Relaxed point defects in Na2Zn3SnAs4 (Cm)

Each is one defect in a periodic cell, named by the atoms that it adds and removes. Nearby atoms may have rearranged, and its site needn't be the most stable one. Unless it was free, the lattice is the bulk crystal's, which may come from another functional.

Zn in place of one As atom (As19Na10Sn5Zn16, charge -2, atomic moments summing to 0.4 μB), loosely relaxed in r2SCAN:
50
Lattice="8.3697 6.226 0.0074 -5.3017 6.226 -6.4841 -3.068 8.3013 6.4767" pbc="T T T"
Zn -3.608 8.298 -4.25
Zn 4.584 10.373 -4.321
As -4.72 10.363 -3.565
As 3.626 12.468 -3.595
Na 1.369 6.251 -3.276
Na 1.329 14.561 -3.286
Na 1.366 10.356 -3.249
As -1.013 8.294 -3.055
As -0.984 4.185 -2.971
As -0.987 12.45 -3.002
Zn -2.342 6.234 -2.609
Zn -2.324 10.395 -2.553
Zn -2.345 14.515 -2.501
Zn -5.3 14.507 -1.282
Zn 3.258 8.337 -1.176
Zn -5.142 10.323 -1.187
Zn 3.071 12.434 -1.244
As -6.136 12.44 -0.253
As 2.263 2.073 -0.233
Zn -2.142 6.212 -0.155
As 2.261 6.231 -0.215
As 2.237 10.367 -0.222
As 2.235 14.517 -0.226
Na 8.306 6.288 -0.06
Na -0.01 8.379 -0.058
Na -0.022 4.091 0.009
As 5.956 8.274 0.027
As -2.396 10.398 -0.009
Na -0.016 12.409 -0.037
Na 0.01 16.531 -0.043
As -2.261 18.673 -0.018
As -2.349 14.495 0.055
Sn -3.589 8.166 0.849
Sn 4.676 6.189 0.889
Sn 4.776 10.534 0.91
Sn -3.744 12.445 0.929
Sn -3.671 16.641 0.852
Zn 1.608 6.21 2.209
Zn 1.762 14.528 2.238
Zn 1.782 10.38 2.261
As 0.604 8.316 2.89
As 0.607 12.456 2.879
As 0.585 16.583 2.909
Na -1.69 10.358 3.092
Na -1.726 6.22 3.188
As 4.267 10.359 3.529
As 4.279 14.577 3.476
Zn 2.982 12.482 3.94
Zn 2.969 16.647 3.941
Zn -0.072 12.456 5.162

Zn in place of one Na atom (As20Na9Sn5Zn16, charge +1), relaxed in r2SCAN:
50
Lattice="8.3697 6.226 0.0074 -5.3017 6.226 -6.4841 -3.068 8.3013 6.4767" pbc="T T T"
Na 3.028 12.458 -6.42
Sn -0.642 8.342 -5.517
Zn -3.648 8.3 -4.175
Zn 4.75 10.38 -4.194
As -4.766 10.37 -3.557
As 3.62 12.444 -3.554
Na 1.327 10.393 -3.341
Na 1.359 14.524 -3.337
As -1.117 4.136 -2.967
As -0.994 12.437 -3.002
As -1.013 8.327 -2.944
Zn -2.368 6.278 -2.536
Zn -2.393 10.381 -2.546
Zn -2.244 14.535 -2.546
Zn 2.761 8.205 -1.357
Zn -5.363 10.357 -1.257
Zn 2.957 12.452 -1.276
Zn -5.481 14.543 -1.274
As 2.219 10.34 -0.251
As 2.268 2.085 -0.16
As 2.203 6.199 -0.152
As -6.082 12.462 -0.18
Na 0 12.291 -0.149
As 2.218 14.521 -0.146
Na 0.007 16.783 -0.147
Na -0.044 4.139 0.003
As -2.328 6.2 0.007
As 6.046 8.275 0.025
As -2.313 10.368 0.019
As -2.335 18.688 0.014
Na -0.054 8.252 0.08
As -2.261 14.524 0.146
Sn 4.623 10.36 0.831
Sn 4.616 6.245 0.878
Sn -3.692 8.289 0.854
Sn -3.704 12.432 0.958
Zn -0.628 14.528 2
Zn 1.614 10.384 2.181
Zn 1.667 6.203 2.318
Zn 1.982 14.53 2.403
As 0.533 12.502 2.895
As 0.514 16.551 2.884
As 0.658 8.32 3.003
Na -1.666 6.201 3.108
Na -1.727 10.4 3.16
As 4.257 10.417 3.434
As 4.343 14.534 3.487
Zn 2.966 12.477 3.979
Zn 2.926 16.582 3.986
Zn -0.176 12.472 5.182

Zn in place of one Sn atom (As20Na10Sn4Zn16, charge -2), relaxed in r2SCAN:
50
Lattice="8.3697 6.226 0.0074 -5.3017 6.226 -6.4841 -3.068 8.3013 6.4767" pbc="T T T"
Sn -0.668 8.305 -5.603
Zn -3.69 8.3 -4.248
Zn 4.743 10.379 -4.241
As -4.747 10.379 -3.564
As 3.648 12.445 -3.565
Na 1.425 10.388 -3.318
Na 1.374 14.535 -3.194
As -0.971 4.166 -3.022
As -1.005 8.3 -3.011
As -1.002 12.448 -3.044
Zn -2.335 6.213 -2.514
Zn -2.345 10.388 -2.527
Zn -2.321 14.541 -2.532
Zn 2.989 8.314 -1.314
Zn -5.421 14.501 -1.314
Zn 3.274 12.53 -1.157
Zn -5.088 10.256 -1.147
As 2.225 2.074 -0.233
As 2.251 6.221 -0.227
As 2.275 10.387 -0.222
As -6.098 12.42 -0.237
As 2.184 14.506 -0.248
Na -0.016 12.425 -0.062
Na -0.099 4.256 -0.012
As -2.448 6.3 0.021
Na -0.107 8.328 0.019
As 6.086 8.3 0.035
As -2.458 10.293 -0.002
As -2.306 14.536 0.025
Na 0.062 16.535 -0.044
As -2.312 18.652 0.027
Sn 4.679 6.236 0.849
Zn -3.837 8.312 0.886
Sn 4.693 10.398 0.883
Sn -3.68 12.44 0.861
Zn 1.889 14.515 2.216
Zn 1.69 6.189 2.266
Zn 1.696 10.382 2.26
As 0.617 8.292 2.902
As 0.615 12.476 2.87
As 0.648 16.573 2.893
Na -1.754 10.299 3.011
Na -1.75 6.273 3.089
Na -1.649 14.535 3.1
As 4.323 14.526 3.399
As 4.292 10.386 3.471
Zn 2.996 12.509 3.957
Zn 3.028 16.579 3.955
Zn -0.13 12.431 5.122
Na 5.261 14.5 6.409

Sn in place of one As atom (As19Na10Sn6Zn15, charge -1), loosely relaxed in r2SCAN:
50
Lattice="8.3697 6.226 0.0074 -5.3017 6.226 -6.4841 -3.068 8.3013 6.4767" pbc="T T T"
Zn -3.618 8.279 -4.255
Zn 4.669 10.385 -4.252
As 3.535 12.464 -3.675
As -4.715 10.357 -3.582
Na 1.326 6.234 -3.286
Na 1.361 10.384 -3.281
Na 1.337 14.516 -3.29
As -1.043 8.287 -3.055
As -1.048 4.171 -3.028
As -1.002 12.444 -3.011
Zn -2.469 6.229 -2.68
Zn -2.351 10.387 -2.541
Zn -2.348 14.527 -2.5
Zn -5.334 10.349 -1.277
Zn 3.251 12.459 -1.271
Zn -5.343 14.505 -1.31
Zn 3.103 8.306 -1.239
As 2.258 6.215 -0.212
As 2.294 10.402 -0.227
As -6.137 12.446 -0.24
As 2.243 14.516 -0.232
Sn -2.107 6.232 -0.067
Na 0.029 12.443 -0.061
Na 0.051 3.997 0.009
As 6.016 8.246 0.032
Na 0.082 8.471 -0.013
As -2.329 10.403 0.009
As -2.312 14.498 0.044
Na -0.003 16.559 -0.016
As -2.279 18.658 -0.014
Sn -3.685 16.618 0.849
Sn 4.664 6.187 0.884
Sn -3.692 8.318 0.886
Sn 4.71 10.374 0.933
Sn -3.731 12.445 0.874
Zn 1.641 6.205 2.234
Zn 1.686 14.54 2.241
Zn 1.743 10.384 2.256
As 0.619 8.309 2.89
As 0.589 12.455 2.865
As 0.552 16.6 2.895
Na -1.679 10.355 3.093
Na -1.704 6.228 3.2
As 4.287 10.364 3.528
As 4.261 14.579 3.489
Zn 2.957 12.476 3.927
Zn 2.912 16.636 3.957
Zn -0.066 12.45 5.15
As -0.792 10.367 6.233
Na 5.263 14.542 6.394

Sn in place of one Na atom (As20Na9Sn6Zn15, charge +1), relaxed in r2SCAN:
50
Lattice="8.3697 6.226 0.0074 -5.3017 6.226 -6.4841 -3.068 8.3013 6.4767" pbc="T T T"
Sn -5.275 6.22 -6.396
Zn -3.58 8.326 -4.158
Zn 4.772 10.355 -4.17
As -4.758 10.381 -3.603
As 3.57 12.457 -3.623
Na 1.344 10.374 -3.282
Na 1.335 14.542 -3.272
As -1.029 4.155 -3.027
As -1.048 8.318 -3.033
As -0.998 12.476 -3.014
Zn -2.367 6.23 -2.704
Zn -2.377 10.433 -2.564
Zn -2.357 14.554 -2.6
Zn 2.93 8.254 -1.318
Zn -5.357 10.333 -1.301
Zn -5.226 14.502 -1.299
Zn 3.148 12.411 -1.201
As 2.215 2.029 -0.209
As 2.261 6.192 -0.199
As 2.27 10.33 -0.215
As -6.154 12.443 -0.229
As 2.29 14.493 -0.196
As -2.431 6.231 -0.139
Na -0.051 4.209 -0.015
Na -0.06 8.265 -0.041
As 6.12 8.273 0.027
As -2.312 10.407 -0.021
Na 0.012 12.441 -0.014
As -2.354 14.521 -0.037
Na -0.004 16.536 -0.001
As -2.252 18.716 -0.003
Sn 4.664 6.24 0.88
Sn -3.69 8.335 0.88
Sn 4.675 10.362 0.893
Sn -3.728 12.46 0.865
Sn -3.701 16.626 0.86
Zn 1.665 6.218 2.264
Zn 1.711 10.358 2.259
Zn 1.706 14.513 2.285
As 0.566 8.297 2.853
As 0.627 12.438 2.904
As 0.603 16.584 2.903
Na -1.652 10.368 3.102
Na -1.704 14.505 3.096
Na -1.696 6.245 3.184
As 4.311 10.399 3.476
As 4.409 14.552 3.501
Zn 3.008 12.51 3.921
Zn 2.968 16.576 3.961
Zn -0.14 12.429 5.149

Sn in place of one Zn atom (As20Na10Sn6Zn14, charge +2), loosely relaxed in r2SCAN:
50
Lattice="8.3697 6.226 0.0074 -5.3017 6.226 -6.4841 -3.068 8.3013 6.4767" pbc="T T T"
Zn -3.965 8.361 -4.495
As -4.742 10.41 -3.601
As 3.765 12.445 -3.532
Na 1.395 10.382 -3.332
Na 1.275 14.58 -3.297
As -0.871 4.05 -2.984
As -0.872 8.406 -2.959
As -0.973 12.421 -3.005
Zn -2.415 10.393 -2.564
Sn -2.213 6.239 -2.465
Zn -2.307 14.518 -2.531
Zn 2.941 8.31 -1.315
Zn -5.363 10.328 -1.31
Zn 2.828 12.438 -1.298
Zn -5.28 14.514 -1.294
As -6.105 12.436 -0.269
As 2.275 6.234 -0.22
As 2.276 10.374 -0.192
As 2.244 14.516 -0.213
Na -0.034 16.524 -0.052
Na 0.037 4.182 -0.034
As 6.12 8.284 0.034
As -2.317 10.376 -0.01
Na -0.056 12.443 0.03
As -2.325 14.519 0.033
As -2.266 18.675 0.044
Na 0.034 8.36 0.059
As -2.233 6.228 0.166
Sn 4.68 6.235 0.882
Sn -3.729 8.345 0.875
Sn 4.676 10.335 0.892
Sn -3.716 12.449 0.853
Sn -3.7 16.625 0.872
Zn 1.376 18.595 2.003
Zn 1.694 6.228 2.223
Zn 1.744 10.361 2.32
Zn 1.717 14.494 2.272
As 0.632 8.288 2.902
As 0.627 12.433 2.893
As 0.586 16.562 2.898
Na -1.572 10.318 3.093
Na -1.589 14.479 3.097
Na -1.709 6.264 3.243
As 4.316 10.392 3.477
As 4.298 14.567 3.463
Zn 2.97 12.478 3.972
Zn 2.888 16.628 3.97
Zn -0.05 12.476 5.161
As -0.777 10.379 6.222
Na -3.057 8.304 6.339
